Relaxed surfaces of LiZr3Co8 (R3m)

Miller indices refer to the conventional cell with roughly a = 4.8 Å, c = 23.8 Å. A slab's termination, or an adsorbate's site, needn't be the most stable one. Unless it was free, the lattice is the bulk crystal's, which may come from another functional.

A (0001) slab (32 Co, 4 Li and 12 Zr atoms, net moment 30.5 μB), relaxed in RPBE with the first 25 atoms held:
48
Lattice="4.8899 0 0 0 8.4696 0 0 0 30.9745" pbc="T T F"
Li 0 0.009 6.2
Co 2.445 0.007 7.793
Co 1.214 2.072 7.827
Co 3.675 2.072 7.827
Co 0 4.255 7.844
Co 1.199 6.396 7.816
Co 3.691 6.396 7.816
Zr 2.445 4.237 9.024
Zr 0 8.469 9.127
Co 0 2.823 9.814
Co 2.445 7.058 9.814
Zr 2.445 1.412 10.358
Zr 0 5.646 10.358
Co 0 1.412 11.82
Co 1.222 3.529 11.82
Co 3.668 3.529 11.82
Co 2.445 5.647 11.82
Co 1.223 7.763 11.82
Co 3.667 7.763 11.82
Zr 2.445 1.412 13.455
Zr 0 5.646 13.455
Co 0 0 13.82
Co 2.445 4.235 13.82
Li 0 2.823 14.237
Li 2.445 7.058 14.237
Co 1.216 0.702 15.811
Co 3.674 0.702 15.811
Co 2.445 2.831 15.807
Co 1.228 4.937 15.808
Co 3.662 4.937 15.808
Co 0 7.063 15.812
Zr 0 2.822 17.109
Zr 2.445 7.058 17.108
Co 2.445 1.422 17.804
Co 0 5.637 17.805
Zr 0 0.002 18.315
Zr 2.445 4.232 18.318
Co 2.445 0.018 19.823
Co 1.217 6.341 19.822
Co 3.673 6.341 19.822
Co 1.236 2.114 19.86
Co 3.654 2.114 19.86
Co 0 4.245 19.861
Zr 2.445 4.302 21.335
Zr 0 8.397 21.33
Co 0 2.758 21.744
Co 2.445 7.127 21.717
Li 2.445 1.419 22.35

A (0001) slab with O added as an adsorbate (64 Co, 8 Li, 1 O and 24 Zr atoms, net moment 62 μB), relaxed in RPBE with the first 50 atoms held:
97
Lattice="4.8899 8.4696 0 -4.8899 8.4696 0 0 0 30.9745" pbc="T T F"
Li 0 0.009 6.2
Li 0 8.479 6.2
Co 0 4.255 7.844
Co -3.691 6.396 7.816
Co -1.199 6.396 7.816
Co 1.199 6.396 7.816
Co 3.691 6.396 7.816
Co -2.445 8.476 7.793
Co 2.445 8.476 7.793
Co -3.675 10.542 7.827
Co -1.214 10.542 7.827
Co 1.214 10.542 7.827
Co 3.675 10.542 7.827
Co 0 12.724 7.844
Zr -2.445 4.237 9.024
Zr 2.445 4.237 9.024
Zr 0 -0.001 9.127
Zr 0 8.469 9.127
Co 0 2.823 9.814
Co -2.445 7.058 9.814
Co 2.445 7.058 9.814
Co 0 11.293 9.814
Zr 0 5.646 10.358
Zr -2.445 9.881 10.358
Zr 2.445 9.881 10.358
Zr 0 14.116 10.358
Co 0 1.412 11.82
Co -1.222 3.529 11.82
Co 1.222 3.529 11.82
Co -2.445 5.647 11.82
Co 2.445 5.647 11.82
Co -3.667 7.763 11.82
Co -1.223 7.763 11.82
Co 1.223 7.763 11.82
Co 3.667 7.763 11.82
Co 0 9.882 11.82
Co -1.222 11.998 11.82
Co 1.222 11.998 11.82
Zr 0 5.646 13.455
Zr -2.445 9.881 13.455
Zr 2.445 9.881 13.455
Zr 0 14.116 13.455
Co 0 0 13.82
Co -2.445 4.235 13.82
Co 2.445 4.235 13.82
Co 0 8.47 13.82
Li 0 2.823 14.237
Li -2.445 7.058 14.237
Li 2.445 7.058 14.237
Li 0 11.293 14.237
Co -1.23 4.936 15.816
Co 1.228 4.938 15.812
Co 0.001 7.063 15.808
Co -3.673 9.171 15.809
Co -1.216 9.171 15.816
Co 1.214 9.17 15.802
Co 3.671 9.171 15.81
Co -2.444 11.301 15.806
Co 2.442 11.303 15.814
Co -1.226 13.407 15.81
Co 1.23 13.407 15.814
Co 0.001 15.531 15.81
Zr -0.008 2.826 17.106
Zr -2.437 7.05 17.106
Zr 2.444 7.056 17.108
Zr 0.005 11.294 17.11
Co 0.004 5.65 17.813
Co -2.453 9.893 17.805
Co 2.426 9.878 17.799
Co 0.002 14.112 17.809
Zr -4.882 8.473 18.299
Zr 0.003 8.471 18.313
Zr -2.445 12.696 18.316
Zr -2.443 4.231 18.374
Co -1.206 2.126 19.787
Co 0.01 4.225 19.833
Co -1.21 6.329 19.84
Co 1.221 6.338 19.839
Co -2.431 8.485 19.817
Co 2.456 8.508 19.822
Co -1.236 10.583 19.842
Co -1.223 14.811 19.825
Co 1.206 14.825 19.823
Co -3.663 10.585 19.883
Co 1.251 10.607 19.869
Co -0.017 12.727 19.859
Zr 2.363 4.246 21.333
Zr 0.052 8.448 21.326
Zr 0.002 16.928 21.304
Zr -2.359 4.211 21.476
Co -2.432 7.12 21.693
Co 2.448 7.159 21.713
Co -0.057 11.235 21.718
Co 0.019 2.683 21.878
Li -2.442 9.876 22.335
Li 2.492 10.005 22.723
O -1.458 3.196 22.908

A (0001) slab with O added as an adsorbate (64 Co, 8 Li, 1 O and 24 Zr atoms, net moment 61.5 μB), relaxed in RPBE with the first 50 atoms held:
97
Lattice="4.8899 8.4696 0 -4.8899 8.4696 0 0 0 30.9745" pbc="T T F"
Li 0 0.009 6.2
Li 0 8.479 6.2
Co 0 4.255 7.844
Co -3.691 6.396 7.816
Co -1.199 6.396 7.816
Co 1.199 6.396 7.816
Co 3.691 6.396 7.816
Co -2.445 8.476 7.793
Co 2.445 8.476 7.793
Co -3.675 10.542 7.827
Co -1.214 10.542 7.827
Co 1.214 10.542 7.827
Co 3.675 10.542 7.827
Co 0 12.724 7.844
Zr -2.445 4.237 9.024
Zr 2.445 4.237 9.024
Zr 0 -0.001 9.127
Zr 0 8.469 9.127
Co 0 2.823 9.814
Co -2.445 7.058 9.814
Co 2.445 7.058 9.814
Co 0 11.293 9.814
Zr 0 5.646 10.358
Zr -2.445 9.881 10.358
Zr 2.445 9.881 10.358
Zr 0 14.116 10.358
Co 0 1.412 11.82
Co -1.222 3.529 11.82
Co 1.222 3.529 11.82
Co -2.445 5.647 11.82
Co 2.445 5.647 11.82
Co -3.667 7.763 11.82
Co -1.223 7.763 11.82
Co 1.223 7.763 11.82
Co 3.667 7.763 11.82
Co 0 9.882 11.82
Co -1.222 11.998 11.82
Co 1.222 11.998 11.82
Zr 0 5.646 13.455
Zr -2.445 9.881 13.455
Zr 2.445 9.881 13.455
Zr 0 14.116 13.455
Co 0 0 13.82
Co -2.445 4.235 13.82
Co 2.445 4.235 13.82
Co 0 8.47 13.82
Li 0 2.823 14.237
Li -2.445 7.058 14.237
Li 2.445 7.058 14.237
Li 0 11.293 14.237
Co -1.23 4.937 15.798
Co 1.232 4.934 15.806
Co -0.003 7.068 15.804
Co -3.679 9.17 15.844
Co -1.218 9.178 15.812
Co 1.216 9.177 15.807
Co 3.683 9.169 15.838
Co -2.443 11.296 15.815
Co 2.445 11.297 15.806
Co -1.232 13.404 15.796
Co 1.227 13.404 15.789
Co -0.002 15.541 15.83
Zr 0.01 2.771 17.129
Zr -2.495 7.095 17.124
Zr 2.485 7.091 17.123
Zr -0.002 11.301 17.119
Co -0.003 5.642 17.755
Co -2.421 9.893 17.829
Co 2.432 9.892 17.809
Co -0.008 14.092 17.782
Zr -2.439 4.238 18.289
Zr 0 8.482 18.315
Zr -2.437 12.703 18.346
Zr 4.881 8.48 18.686
Co -3.594 6.333 19.688
Co 3.609 6.344 19.7
Co -1.237 2.183 19.796
Co 0.028 4.29 19.793
Co -1.19 6.355 19.771
Co 1.197 6.361 19.765
Co -2.384 8.464 19.838
Co 2.38 8.486 19.839
Co -3.638 10.625 19.814
Co -1.231 10.594 19.919
Co 1.251 10.607 19.882
Co 0.003 12.753 19.888
Zr -2.369 4.32 21.346
Zr -0.01 8.484 21.357
Zr 2.438 4.319 21.478
Co 0.012 2.915 21.64
Co -2.344 6.976 21.713
Co 2.288 7.064 21.713
Co 0.076 11.346 21.754
Zr -0.031 14.854 21.931
Li 2.842 9.657 22.134
Li -2.949 9.554 22.17
O 3.132 5.692 22.858

A (0001) slab (64 Co, 8 Li and 24 Zr atoms, net moment 61.8 μB), relaxed in RPBE with the first 50 atoms held:
96
Lattice="4.8899 8.4696 0 -4.8899 8.4696 0 0 0 30.9745" pbc="T T F"
Li 0 0.009 6.2
Li 0 8.479 6.2
Co 0 4.255 7.844
Co -3.691 6.396 7.816
Co -1.199 6.396 7.816
Co 1.199 6.396 7.816
Co 3.691 6.396 7.816
Co -2.445 8.476 7.793
Co 2.445 8.476 7.793
Co -3.675 10.542 7.827
Co -1.214 10.542 7.827
Co 1.214 10.542 7.827
Co 3.675 10.542 7.827
Co 0 12.724 7.844
Zr -2.445 4.237 9.024
Zr 2.445 4.237 9.024
Zr 0 -0.001 9.127
Zr 0 8.469 9.127
Co 0 2.823 9.814
Co -2.445 7.058 9.814
Co 2.445 7.058 9.814
Co 0 11.293 9.814
Zr 0 5.646 10.358
Zr -2.445 9.881 10.358
Zr 2.445 9.881 10.358
Zr 0 14.116 10.358
Co 0 1.412 11.82
Co -1.222 3.529 11.82
Co 1.222 3.529 11.82
Co -2.445 5.647 11.82
Co 2.445 5.647 11.82
Co -3.667 7.763 11.82
Co -1.223 7.763 11.82
Co 1.223 7.763 11.82
Co 3.667 7.763 11.82
Co 0 9.882 11.82
Co -1.222 11.998 11.82
Co 1.222 11.998 11.82
Zr 0 5.646 13.455
Zr -2.445 9.881 13.455
Zr 2.445 9.881 13.455
Zr 0 14.116 13.455
Co 0 0 13.82
Co -2.445 4.235 13.82
Co 2.445 4.235 13.82
Co 0 8.47 13.82
Li 0 2.823 14.237
Li -2.445 7.058 14.237
Li 2.445 7.058 14.237
Li 0 11.293 14.237
Co -1.228 4.937 15.809
Co 1.229 4.937 15.809
Co 0 7.063 15.812
Co -3.674 9.171 15.811
Co -1.216 9.172 15.811
Co 1.216 9.172 15.811
Co 3.673 9.171 15.811
Co -2.444 11.301 15.808
Co 2.444 11.301 15.807
Co -1.228 13.406 15.809
Co 1.228 13.406 15.809
Co 0 15.533 15.813
Zr 0 2.822 17.107
Zr -2.445 7.058 17.109
Zr 2.445 7.058 17.109
Zr 0 11.292 17.112
Co 0 5.638 17.805
Co -2.444 9.891 17.804
Co 2.445 9.891 17.803
Co 0 14.107 17.805
Zr 0 0.002 18.316
Zr 0 8.471 18.316
Zr -2.445 12.701 18.32
Zr 2.446 12.701 18.321
Co -1.216 6.34 19.824
Co 1.216 6.339 19.825
Co -2.444 8.487 19.824
Co 2.444 8.487 19.823
Co -1.216 14.809 19.825
Co 1.216 14.81 19.824
Co 0 4.243 19.862
Co -3.653 10.582 19.861
Co -1.236 10.583 19.861
Co 1.235 10.583 19.859
Co 3.655 10.583 19.858
Co 0 12.715 19.861
Zr -2.446 4.301 21.337
Zr 2.447 4.301 21.338
Zr 0 8.401 21.332
Zr 0 16.87 21.332
Co 0 2.756 21.744
Co -2.445 7.125 21.717
Co 2.446 7.127 21.718
Co 0 11.228 21.744
Li -2.447 9.89 22.352
Li 2.446 9.89 22.356

A (11-26) slab (40 Co, 5 Li and 15 Zr atoms, net moment 48.8 μB), relaxed in r2SCAN with the first 18 atoms held:
60
Lattice="8.4097 0 0 2.8032 9.2891 0 0 0 25.3567" pbc="T T F"
Li 2.803 4.214 10.825
Zr 4.205 8.948 10.88
Co 5.604 0.912 11.648
Co 7.002 5.542 11.639
Zr 2.803 6.64 12.312
Zr 1.402 2.275 12.484
Co 3.505 0.278 12.681
Co 7.71 0.276 12.684
Co 4.205 2.592 12.678
Co 4.909 4.91 12.67
Co 9.113 4.905 12.678
Co 5.606 7.238 12.679
Li 7.008 2.945 12.895
Zr 8.41 7.679 12.95
Co 2.797 4.273 13.709
Co 4.203 8.932 13.717
Zr 7.008 5.371 14.382
Zr 5.606 1.007 14.554
Co 7.053 8.187 7.709
Zr 0.189 0.062 8.092
Zr 9.83 4.804 8.44
Co 9.209 7.598 8.448
Li 6.831 5.466 8.456
Co 2.831 0.523 8.561
Co 3.508 2.875 8.638
Co 4.113 5.103 8.637
Co 4.908 7.506 8.587
Co 7.749 2.784 8.652
Zr 5.621 0.963 8.755
Co 1.408 2.167 9.515
Co 2.795 6.87 9.48
Zr 7.061 7.888 10.248
Zr 5.581 3.535 10.466
Co 9.845 8.551 10.54
Co 7.704 1.542 10.611
Co 3.52 1.561 10.642
Co 8.389 3.901 10.583
Co 4.921 6.175 10.624
Co 9.154 6.189 10.578
Co 4.837 3.618 14.724
Co 6.301 8.353 14.711
Co 8.389 1.311 14.816
Co 9.118 3.673 14.808
Co 9.77 5.934 14.774
Co 10.49 8.323 14.786
Li 2.792 1.759 14.943
Zr 4.182 6.41 14.987
Co 8.397 7.63 15.822
Co 6.967 3.036 15.868
Zr 4.201 9.068 16.502
Zr 2.72 4.185 16.555
Co 4.182 0.033 16.664
Co 4.85 2.388 16.699
Co 6.274 6.956 16.725
Co 9.007 2.458 16.8
Co 5.561 4.719 16.809
Co 10.431 6.966 16.806
Zr 8.166 5.199 17.233
Li 6.862 0.502 17.293
Co 4.102 6.449 17.517

A (10-11) slab (24 Co, 3 Li and 9 Zr atoms, net moment 28.4 μB), relaxed in r2SCAN with the first 12 atoms held:
36
Lattice="4.8553 0 0 -2.4277 8.0422 0 0 0 26.6595" pbc="T T F"
Co 2.428 3.738 11.641
Zr 0 7.514 12.396
Co 1.219 1.901 12.674
Co 3.636 1.901 12.674
Co 2.428 5.939 12.676
Zr 0 4.492 12.93
Co 0 0.081 13.711
Zr 2.428 3.535 14.523
Co -1.216 6.305 14.744
Co 1.216 6.305 14.744
Co 0 2.269 14.753
Li 2.428 0.734 15.019
Co 0 3.067 7.768
Zr 2.428 6.808 8.337
Co 0 5.238 8.511
Co 1.215 1.145 8.566
Co 3.641 1.145 8.566
Zr 2.428 3.684 8.679
Co 0 7.395 9.549
Zr 0 2.851 10.354
Co 2.428 1.569 10.644
Co -1.229 5.589 10.577
Co 1.229 5.589 10.577
Li 0 0.042 10.905
Co 0 4.462 15.841
Zr 0 0.209 16.515
Co 0 6.676 16.778
Co 1.185 2.636 16.902
Co 3.67 2.636 16.902
Zr 2.428 5.205 17.04
Co 2.428 0.834 17.894
Zr 0 4.462 18.713
Co -1.275 7.015 18.676
Co 1.275 7.015 18.676
Co 2.428 3.168 18.792
Li 0 1.39 19.32

A (01-15) slab (32 Co, 4 Li and 12 Zr atoms, net moment 38.5 μB), relaxed in r2SCAN with the first 18 atoms held:
48
Lattice="4.8553 0 0 2.4277 10.5748 0 0 0 27.3178" pbc="T T F"
Zr 4.855 3.402 11.764
Co 4.855 7.836 11.945
Zr 2.428 1.56 12.005
Co 2.428 4.5 12.739
Co 3.636 9.779 12.725
Co 6.074 9.779 12.725
Li 2.428 7.217 13.269
Co 4.855 1.156 13.52
Zr 4.855 5.7 13.798
Co 1.216 3.109 14.311
Co 3.64 3.109 14.311
Co 4.855 8.38 14.306
Zr 2.428 0.615 14.913
Co 2.428 5.049 15.093
Zr 2.428 9.348 15.154
Co 4.855 1.714 15.888
Co 3.647 6.992 15.873
Co 6.064 6.992 15.873
Zr 2.428 0.634 7.697
Co 2.428 3.457 8.042
Co 3.589 8.744 8.252
Co 6.121 8.744 8.252
Zr 2.428 6.219 8.514
Zr 4.855 4.234 8.763
Co 4.855 0.084 8.874
Co 4.855 7.165 9.445
Co 1.222 2.007 9.562
Co 3.634 2.007 9.562
Li 4.855 9.959 10.231
Co 2.428 3.961 10.341
Zr 2.428 8.442 10.682
Co 3.65 5.886 11.104
Co 6.061 5.886 11.104
Co 4.855 0.607 11.198
Li 4.855 4.45 16.42
Co 4.855 8.944 16.658
Zr 2.428 2.901 16.929
Co 2.428 5.69 17.431
Co 1.23 0.323 17.499
Co 3.625 0.323 17.499
Zr 2.428 8.537 18.121
Co 4.855 2.234 18.229
Zr 4.855 6.537 18.364
Co 1.215 4.113 18.937
Co 3.64 4.113 18.937
Co 4.855 9.37 18.944
Li 2.428 1.675 19.701
Co 2.428 5.984 19.656

A (1 0 -1 10) slab (40 Co, 5 Li and 15 Zr atoms, net moment 47.5 μB), relaxed in r2SCAN with the first 17 atoms held:
60
Lattice="4.8553 0 0 0 16.0986 0 0 0 25.3581" pbc="T T F"
Zr 2.428 11.011 10.846
Li 0 2.91 10.938
Co 2.428 15.397 11.637
Co 0 7.343 11.653
Zr 2.428 3.744 12.311
Zr 0 11.632 12.598
Co 1.216 1.126 12.67
Co 3.64 1.126 12.67
Co 0 5.147 12.678
Co 1.209 9.165 12.683
Co 3.647 9.165 12.683
Co 2.428 13.197 12.676
Zr 0 14.672 12.915
Li 2.428 6.571 13.006
Co 0 2.959 13.705
Co 2.428 11.004 13.721
Zr 0 7.405 14.38
Co 2.428 7.976 7.979
Zr 2.428 12.485 8.271
Zr 0 4.245 8.352
Co 2.428 5.772 8.512
Co 1.153 1.82 8.583
Co 3.702 1.82 8.583
Co 1.241 9.965 8.64
Co 3.614 9.965 8.64
Co 0 13.932 8.626
Li 2.428 15.508 8.631
Zr 0 7.36 8.733
Co 2.428 3.653 9.501
Co 0 11.779 9.516
Zr 0 0.087 10.282
Zr 2.428 7.927 10.545
Co 2.428 1.445 10.601
Co 1.2 5.46 10.579
Co 3.656 5.46 10.579
Co 0 9.528 10.626
Co 1.231 13.585 10.575
Co 3.624 13.585 10.575
Co 2.428 8.821 14.717
Zr 2.428 15.316 14.677
Co 0 0.793 14.774
Co 1.187 4.826 14.789
Co 3.668 4.826 14.789
Co 1.241 12.834 14.784
Co 3.615 12.834 14.784
Zr 2.428 2.29 14.96
Li 0 10.223 15.026
Co 2.428 6.628 15.808
Co 0 14.646 15.904
Zr 2.428 10.97 16.369
Zr 0 2.973 16.717
Co 1.193 8.434 16.708
Co 3.662 8.434 16.708
Co 0 12.387 16.677
Co 1.229 0.352 16.769
Co 3.627 0.352 16.769
Co 2.428 4.534 16.886
Zr 0 6.041 17.155
Li 2.428 13.995 17.383
Co 2.428 2.34 17.495

A (11-26) slab (40 Co, 5 Li and 15 Zr atoms, net moment 48.7 μB), relaxed in r2SCAN with the first 22 atoms held:
60
Lattice="8.4097 0 0 2.8032 9.2891 0 0 0 24.6839" pbc="T T F"
Co 5.604 3.449 10.975
Co 7.002 8.08 10.966
Zr 2.803 9.177 11.639
Zr 9.811 4.813 11.811
Co 2.803 0.487 12.006
Co 3.505 2.816 12.008
Co 7.71 2.814 12.011
Co 4.205 5.13 12.005
Co 4.909 7.448 11.997
Co 9.113 7.443 12.006
Li 7.008 5.483 12.222
Zr 5.606 0.928 12.277
Co 1.4 2.18 13.045
Co 2.797 6.811 13.036
Zr 7.008 7.909 13.709
Zr 5.606 3.544 13.881
Co 3.505 1.545 14.081
Co 7.71 1.547 14.078
Co 8.41 3.861 14.075
Co 4.909 6.174 14.075
Co 9.113 6.179 14.067
Co 9.811 8.507 14.076
Zr 8.492 2.672 7.525
Co 6.423 0.839 7.843
Zr 9.807 7.232 7.788
Li 6.821 8.018 7.786
Co 2.798 3.025 7.943
Co 2.114 0.776 8.028
Co 7.619 5.327 8.004
Co 3.475 5.391 7.985
Co 4.126 7.594 8.001
Zr 5.545 3.507 8.081
Co 8.379 0.082 8.816
Co 9.783 4.689 8.884
Zr 4.268 1.142 9.571
Zr 5.55 6.071 9.796
Co 7.048 1.782 9.876
Co 7.682 4.08 9.949
Co 8.362 6.419 9.923
Co 4.903 8.717 9.932
Co 9.119 8.716 9.871
Co 3.518 4.082 9.963
Zr 1.426 2.196 10.207
Li 2.77 6.742 10.214
Li 2.799 4.282 14.274
Zr 4.208 8.929 14.333
Co 5.613 0.895 15.189
Co 7.052 5.56 15.207
Zr 1.381 2.285 15.85
Zr 2.788 6.704 15.888
Co 7.679 0.237 16.128
Co 3.507 0.271 16.113
Co 4.17 2.628 16.072
Co 4.905 4.984 16.07
Co 9.142 4.986 16.143
Co 5.644 7.269 16.144
Zr 8.249 7.699 16.517
Li 6.866 3.083 16.649
Co 4.132 8.916 16.891
Co 2.685 4.185 17.007

A (01-12) slab (24 Co, 3 Li and 9 Zr atoms, net moment 29.2 μB), relaxed in r2SCAN with the first 12 atoms held:
36
Lattice="4.8553 0 0 0 8.4006 0 0 0 25.4339" pbc="T T F"
Zr 0 2.897 11.499
Li 2.428 6.998 11.464
Co 0 0.064 11.989
Co 2.428 4.281 11.991
Zr 2.428 1.28 12.413
Zr 0 5.79 12.523
Co 0 1.474 13.969
Co 1.216 3.581 13.97
Co 3.64 3.581 13.97
Co 2.428 5.672 13.968
Co 1.209 7.766 13.963
Co 3.647 7.766 13.963
Li 0 8.281 7.013
Zr 2.428 4.365 7.59
Co 2.428 1.609 8.024
Co 0 5.602 8.086
Zr 0 2.627 8.441
Zr 2.428 7.238 8.663
Co 1.205 0.795 9.98
Co 3.651 0.795 9.98
Co 2.428 2.891 9.973
Co 1.23 4.984 9.997
Co 3.625 4.984 9.997
Co 0 7.099 9.977
Li 0 5.667 15.411
Zr 2.428 1.454 15.461
Co 0 2.882 15.898
Co 2.428 7.098 15.918
Zr 2.428 4.407 16.43
Zr 0 8.299 16.634
Co 1.245 2.16 17.826
Co 3.611 2.16 17.826
Co 0 4.274 17.808
Co 2.428 0.065 17.875
Co 1.212 6.297 17.897
Co 3.644 6.297 17.897

A (10-14) slab (24 Co, 3 Li and 9 Zr atoms, net moment 28.4 μB), relaxed in r2SCAN with the first 14 atoms held:
36
Lattice="4.8553 0 0 0 9.7028 0 0 0 25.2348" pbc="T T F"
Li 2.428 2.43 10.932
Zr 2.428 7.368 10.871
Co 1.212 0.078 11.737
Co 3.643 0.078 11.737
Co 1.209 4.915 11.745
Co 3.647 4.915 11.745
Zr 0 2.599 12.53
Zr 0 7.182 12.72
Co 2.428 1.295 13.456
Co 2.428 3.712 13.459
Co 2.428 6.135 13.468
Co 2.428 8.565 13.458
Zr 0 0.094 14.303
Li 0 4.86 14.364
Li 0 0.1 7.328
Co 1.275 2.458 8.323
Co 3.58 2.458 8.323
Co 1.269 7.398 8.487
Co 3.587 7.398 8.487
Zr 2.428 4.794 9.121
Zr 2.428 0.221 9.213
Co 0 1.297 9.985
Co 0 3.737 9.964
Co 0 6.079 9.978
Co 0 8.619 10.006
Co 1.232 2.514 15.21
Co 3.623 2.514 15.21
Co 1.215 7.357 15.18
Co 3.64 7.357 15.18
Zr 2.428 5.084 15.928
Zr 2.428 9.604 16.179
Co 0 8.718 16.73
Co 0 3.793 16.829
Co 0 6.097 16.786
Co 0 1.346 16.924
Zr 2.428 2.567 17.626

A (0001) slab (32 Co, 4 Li and 12 Zr atoms, net moment 38.1 μB), relaxed in r2SCAN with the first 22 atoms held:
48
Lattice="4.8553 0 0 0 8.4097 0 0 0 30.8382" pbc="T T F"
Co 0 1.4 13.034
Co 1.216 3.505 13.034
Co 3.64 3.505 13.034
Co 2.428 5.604 13.034
Co 1.212 7.71 13.034
Co 3.643 7.71 13.034
Zr 2.428 1.402 14.633
Zr 0 5.606 14.633
Co 0 0 15.005
Co 2.428 4.205 15.005
Li 0 2.803 15.419
Li 2.428 7.008 15.419
Co 1.219 0.704 16.977
Co 3.636 0.704 16.977
Co 2.428 2.797 16.977
Co 1.209 4.909 16.977
Co 3.647 4.909 16.977
Co 0 7.002 16.977
Zr 0 2.803 18.264
Zr 2.428 7.008 18.264
Co 2.428 1.402 18.966
Co 0 5.606 18.966
Li 0 0.088 7.406
Co 2.428 0.085 8.996
Co 1.179 2.108 9.072
Co 3.676 2.108 9.072
Co 0 4.247 9.061
Co 1.182 6.448 9.058
Co 3.673 6.448 9.058
Zr 2.428 4.225 10.212
Zr 0 0.039 10.354
Co 2.428 7.005 11.035
Co 0 2.836 11.052
Zr 2.428 1.436 11.595
Zr 0 5.596 11.569
Zr 0 0 19.451
Zr 2.428 4.203 19.461
Co 2.428 0.008 20.955
Co 1.224 2.099 20.976
Co 3.631 2.099 20.976
Co 0 4.209 20.974
Co 1.208 6.295 20.956
Co 3.647 6.295 20.956
Zr 0 8.378 22.432
Zr 2.428 4.242 22.453
Co 0 2.74 22.83
Co 2.428 7.05 22.808
Li 2.428 1.393 23.627

A (02-27) slab (48 Co, 6 Li and 18 Zr atoms, net moment 58.6 μB), relaxed in r2SCAN with the first 29 atoms held:
72
Lattice="4.8553 0 0 2.4277 18.6309 0 0 0 25.3234" pbc="T T F"
Co 4.855 1.952 10.674
Co 1.219 3.999 11.115
Co 3.636 3.999 11.115
Zr 2.428 10.583 11.075
Co 2.428 13.31 11.122
Zr 2.428 16.182 11.246
Co 2.428 6.057 11.569
Zr 4.855 14.407 11.795
Co 1.212 8.116 12.018
Co 3.643 8.116 12.018
Co 4.855 17.43 12.021
Li 2.428 1.566 12.084
Co 4.855 10.16 12.462
Zr 4.855 0.16 12.862
Co 4.855 2.887 12.909
Co 3.636 12.207 12.902
Co 6.074 12.207 12.902
Zr 4.855 5.76 13.033
Co 2.428 14.266 13.356
Zr 2.428 3.985 13.582
Co 2.428 7.007 13.808
Co 3.643 16.324 13.806
Co 6.067 16.324 13.806
Li 2.428 9.774 13.871
Co 4.855 18.368 14.249
Zr 4.855 8.368 14.649
Co 1.209 1.785 14.689
Co 3.647 1.785 14.689
Co 4.855 11.096 14.697
Co 4.855 15.685 7.525
Zr 4.855 12.879 7.619
Co 1.209 6.353 7.745
Co 3.646 6.353 7.745
Zr 4.855 18.292 7.743
Co 4.855 8.516 8.048
Zr 2.428 16.3 8.054
Li 4.855 3.815 8.155
Co 4.855 0.855 8.492
Co 3.63 10.505 8.475
Co 6.08 10.505 8.475
Co 2.428 12.452 8.901
Co 2.428 5.09 9.324
Zr 2.428 8.105 9.278
Co 3.657 14.422 9.326
Co 6.054 14.422 9.326
Zr 2.428 2.306 9.378
Co 4.855 16.471 9.791
Zr 4.855 6.24 10.035
Co 3.654 18.496 10.218
Co 6.057 18.496 10.218
Co 4.855 9.278 10.259
Li 4.855 12.012 10.336
Zr 4.855 13.973 14.81
Co 4.855 3.794 15.147
Li 2.428 17.97 15.501
Co 1.204 5.864 15.639
Co 3.651 5.864 15.639
Zr 2.428 12.183 15.571
Co 2.428 15.293 15.581
Co 2.428 7.899 16.017
Zr 4.855 16.74 16.369
Co 2.428 0.83 16.455
Co 3.64 9.9 16.461
Co 6.071 9.9 16.461
Zr 2.428 3.576 16.647
Co 4.855 12.007 16.85
Zr 4.855 1.497 17.155
Co 3.686 14.152 17.244
Co 6.024 14.152 17.244
Co 4.855 4.492 17.315
Li 4.855 7.535 17.552
Co 2.428 16.259 17.626

A (10-17) slab (32 Co, 4 Li and 12 Zr atoms, net moment 37.7 μB), relaxed in r2SCAN with the first 19 atoms held:
48
Lattice="4.8553 0 0 -2.4277 12.6085 0 0 0 25.006" pbc="T T F"
Zr 0 8.332 10.568
Co 2.428 9.863 10.902
Zr 0 11.279 11.38
Co 1.212 1.228 11.556
Co 3.643 1.228 11.556
Zr 0 3.87 11.633
Co 2.428 7.528 11.573
Co 2.428 5.194 12.224
Li 0 6.545 12.782
Co 2.428 2.867 12.879
Co -1.219 9.157 12.888
Co 1.219 9.157 12.888
Zr 2.428 11.604 13.209
Co 2.428 0.526 13.543
Zr 0 1.942 14.021
Co 1.216 4.5 14.197
Co 3.64 4.5 14.197
Co 0 10.8 14.214
Zr 2.428 7.142 14.274
Li 2.428 12.538 7.287
Co 1.277 2.588 7.626
Co 3.579 2.588 7.626
Zr 2.428 5.02 7.798
Co 0 8.767 8.017
Co 0 6.51 8.213
Zr 2.428 8.047 8.686
Co 0 4.265 8.845
Co -1.189 10.631 8.983
Co 1.189 10.631 8.983
Zr 2.428 0.646 9.069
Co 0 1.892 9.54
Li 2.428 3.324 10.12
Co 1.229 5.869 10.201
Co 3.627 5.869 10.201
Co 2.428 12.238 10.206
Co 0 8.494 14.858
Li 2.428 9.819 15.391
Co 0 6.117 15.527
Co -1.194 12.413 15.53
Co 1.194 12.413 15.53
Zr 2.428 2.32 15.848
Co 0 3.859 16.236
Co 0 1.605 16.632
Zr 2.428 5.288 16.724
Co -1.231 7.752 16.726
Co 1.231 7.752 16.726
Zr 0 10.358 16.818
Co 2.428 11.747 17.293
